Relaxed structures: Fm-3m NaCl(100) on R-3m SmSI(0001)

6 cells of NaCl(100) on 5 of SmSI(0001), with [01-1] along [10-10]; the film is strained by +0.5% and −3.3% in the plane and +0.8% along its normal. The learned potential PET-MAD placed the film on the substrate, for up to three pairs of terminations. DFT then relaxed up to 6 Å on each side of the interface, with the rest of the substrate held and the rest of the film rigid, and the same atoms of each slab alone.

The interface (42 Cl, 20 I, 42 Na, 20 S and 20 Sm atoms), relaxed in r2SCAN+rVV10:
144
Lattice="0 7.8925 0 -11.3918 -3.9462 0 0 0 51.84" pbc="T T F"
I -9.114 0.001 6.734
I -4.557 0.001 6.734
I 0 0.001 6.734
I -6.835 3.947 6.734
I -2.279 3.947 6.734
Sm -6.836 -1.315 8.677
Sm -9.114 2.631 8.677
Sm -4.558 2.631 8.677
Sm -0.001 2.631 8.677
Sm -2.28 6.577 8.677
S -9.113 -2.63 9.395
S -6.834 1.316 9.395
S -2.277 1.316 9.395
S -4.556 5.262 9.395
S 0.001 5.262 9.395
S -6.835 -1.315 11.404
S -9.113 2.631 11.404
S -4.557 2.631 11.404
S 0 2.631 11.404
S -2.278 6.577 11.404
Sm -9.113 -2.631 12.166
Sm -6.835 1.315 12.166
Sm -2.278 1.315 12.166
Sm -4.557 5.262 12.166
Sm 0 5.262 12.166
I -9.113 0 14.168
I -4.557 0 14.168
I 0 0 14.168
I -6.835 3.946 14.168
I -2.278 3.946 14.168
I -6.835 -1.315 17.484
I -9.113 2.631 17.484
I -4.557 2.631 17.484
I 0 2.631 17.484
I -2.278 6.577 17.484
Sm -9.113 -2.631 19.487
Sm -6.835 1.315 19.487
Sm -2.278 1.315 19.487
Sm -4.557 5.262 19.487
Sm 0 5.262 19.487
S -9.113 0 20.248
S -4.557 0 20.248
S 0 0 20.248
S -6.835 3.946 20.248
S -2.278 3.946 20.248
S -9.12 -2.632 22.308
S -11.386 1.314 22.31
S -6.83 1.316 22.305
S -2.281 1.316 22.305
S -4.558 5.26 22.311
Sm -9.106 0 23.061
Sm -4.556 -0.001 23.06
Sm -0.006 -0.001 23.061
Sm -6.84 3.947 23.061
Sm -2.275 3.948 23.062
I -6.846 -1.323 25.042
I -9.099 2.625 25.047
I -0.013 2.625 25.049
I -2.271 6.57 25.04
I -4.554 2.627 25.053
Cl -10.153 -3.274 28.304
Cl -10.154 0.669 28.305
Cl -6.354 0.679 28.306
Cl -2.559 0.681 28.308
Cl -6.354 4.608 28.315
Cl -2.56 4.606 28.316
Na -8.253 -1.303 28.382
Na -4.456 -1.303 28.382
Na -8.254 2.644 28.392
Na -4.457 2.644 28.409
Na -0.66 2.643 28.398
Na -0.661 6.59 28.38
Na -10.154 -3.273 31.112
Cl -8.255 -1.3 31.137
Cl -4.458 -1.3 31.136
Na -10.154 0.673 31.112
Na -6.357 0.674 31.112
Na -2.559 0.674 31.114
Cl -8.255 2.646 31.142
Cl -0.66 2.646 31.145
Na -6.357 4.619 31.117
Na -2.559 4.619 31.116
Cl -0.661 6.593 31.136
Cl -4.458 2.646 31.15
Cl -10.153 -3.272 33.928
Na -8.255 -1.299 33.928
Na -4.457 -1.299 33.928
Cl -10.153 0.674 33.928
Cl -6.356 0.674 33.928
Cl -2.559 0.674 33.928
Na -8.255 2.647 33.928
Na -4.457 2.647 33.928
Na -0.66 2.647 33.928
Cl -6.356 4.62 33.928
Cl -2.559 4.62 33.928
Na -0.66 6.593 33.928
Na -10.153 -3.272 36.724
Cl -8.255 -1.299 36.724
Cl -4.457 -1.299 36.724
Na -10.153 0.674 36.724
Na -6.356 0.674 36.724
Na -2.559 0.674 36.724
Cl -8.255 2.647 36.724
Cl -4.457 2.647 36.724
Cl -0.66 2.647 36.724
Na -6.356 4.62 36.724
Na -2.559 4.62 36.724
Cl -0.66 6.593 36.724
Cl -10.153 -3.272 39.521
Na -8.255 -1.299 39.521
Na -4.457 -1.299 39.521
Cl -10.153 0.674 39.521
Cl -6.356 0.674 39.521
Cl -2.559 0.674 39.521
Na -8.255 2.647 39.521
Na -4.457 2.647 39.521
Na -0.66 2.647 39.521
Cl -6.356 4.62 39.521
Cl -2.559 4.62 39.521
Na -0.66 6.593 39.521
Na -10.142 -3.268 42.334
Cl -8.25 -1.3 42.303
Cl -4.453 -1.3 42.303
Na -10.142 0.678 42.334
Na -6.345 0.678 42.334
Na -2.548 0.678 42.334
Cl -8.25 2.647 42.303
Cl -4.453 2.647 42.303
Cl -0.656 2.647 42.303
Na -6.345 4.624 42.334
Na -2.548 4.624 42.334
Cl -0.656 6.593 42.303
Na -8.251 -1.301 45.055
Na -4.454 -1.301 45.055
Na -8.251 2.645 45.055
Na -4.454 2.645 45.055
Na -0.656 2.645 45.055
Na -0.656 6.592 45.055
Cl -10.15 -3.275 45.166
Cl -10.15 0.671 45.166
Cl -6.353 0.671 45.166
Cl -2.555 0.671 45.166
Cl -6.353 4.617 45.166
Cl -2.555 4.617 45.166

The strained slab of Fm-3m NaCl(100) alone (42 Cl and 42 Na atoms), relaxed in r2SCAN+rVV10:
84
Lattice="0 7.8925 0 -11.3918 -3.9462 0 0 0 30.24" pbc="T T F"
Cl -10.156 -3.269 6.684
Cl -10.154 0.67 6.69
Cl -6.358 0.677 6.679
Cl -2.56 0.679 6.682
Cl -6.355 4.621 6.682
Cl -2.559 4.626 6.688
Na -8.256 -1.299 6.797
Na -4.458 -1.294 6.793
Na -8.257 2.649 6.795
Na -4.456 2.651 6.798
Na -0.661 2.653 6.8
Na -0.661 6.601 6.798
Na -10.15 -3.267 9.506
Cl -8.252 -1.296 9.541
Cl -4.456 -1.294 9.54
Na -10.149 0.679 9.504
Na -6.354 0.678 9.501
Na -2.556 0.678 9.506
Cl -8.252 2.652 9.541
Cl -4.456 2.652 9.54
Cl -0.657 2.653 9.542
Na -6.353 4.625 9.5
Na -2.557 4.625 9.504
Cl -0.658 6.6 9.541
Cl -10.152 -3.263 12.322
Na -8.254 -1.29 12.322
Na -4.457 -1.29 12.322
Cl -10.152 0.683 12.322
Cl -6.355 0.683 12.322
Cl -2.558 0.683 12.322
Na -8.254 2.656 12.322
Na -4.457 2.656 12.322
Na -0.659 2.656 12.322
Cl -6.355 4.629 12.322
Cl -2.558 4.629 12.322
Na -0.659 6.602 12.322
Na -10.152 -3.263 15.119
Cl -8.254 -1.29 15.119
Cl -4.457 -1.29 15.119
Na -10.152 0.683 15.119
Na -6.355 0.683 15.119
Na -2.558 0.683 15.119
Cl -8.254 2.656 15.119
Cl -4.457 2.656 15.119
Cl -0.659 2.656 15.119
Na -6.355 4.629 15.119
Na -2.558 4.629 15.119
Cl -0.659 6.602 15.119
Cl -10.152 -3.263 17.915
Na -8.254 -1.29 17.915
Na -4.457 -1.29 17.915
Cl -10.152 0.683 17.915
Cl -6.355 0.683 17.915
Cl -2.558 0.683 17.915
Na -8.254 2.656 17.915
Na -4.457 2.656 17.915
Na -0.659 2.656 17.915
Cl -6.355 4.629 17.915
Cl -2.558 4.629 17.915
Na -0.659 6.602 17.915
Na -10.142 -3.26 20.728
Cl -8.249 -1.291 20.697
Cl -4.452 -1.291 20.697
Na -10.142 0.687 20.728
Na -6.344 0.687 20.728
Na -2.547 0.687 20.728
Cl -8.249 2.655 20.697
Cl -4.452 2.655 20.697
Cl -0.655 2.655 20.697
Na -6.344 4.633 20.728
Na -2.547 4.633 20.728
Cl -0.655 6.602 20.697
Na -8.25 -1.292 23.449
Na -4.453 -1.292 23.449
Na -8.25 2.654 23.449
Na -4.453 2.654 23.449
Na -0.655 2.654 23.449
Na -0.655 6.601 23.449
Cl -10.149 -3.266 23.561
Cl -10.149 0.68 23.561
Cl -6.352 0.68 23.561
Cl -2.554 0.68 23.561
Cl -6.352 4.626 23.561
Cl -2.554 4.626 23.561
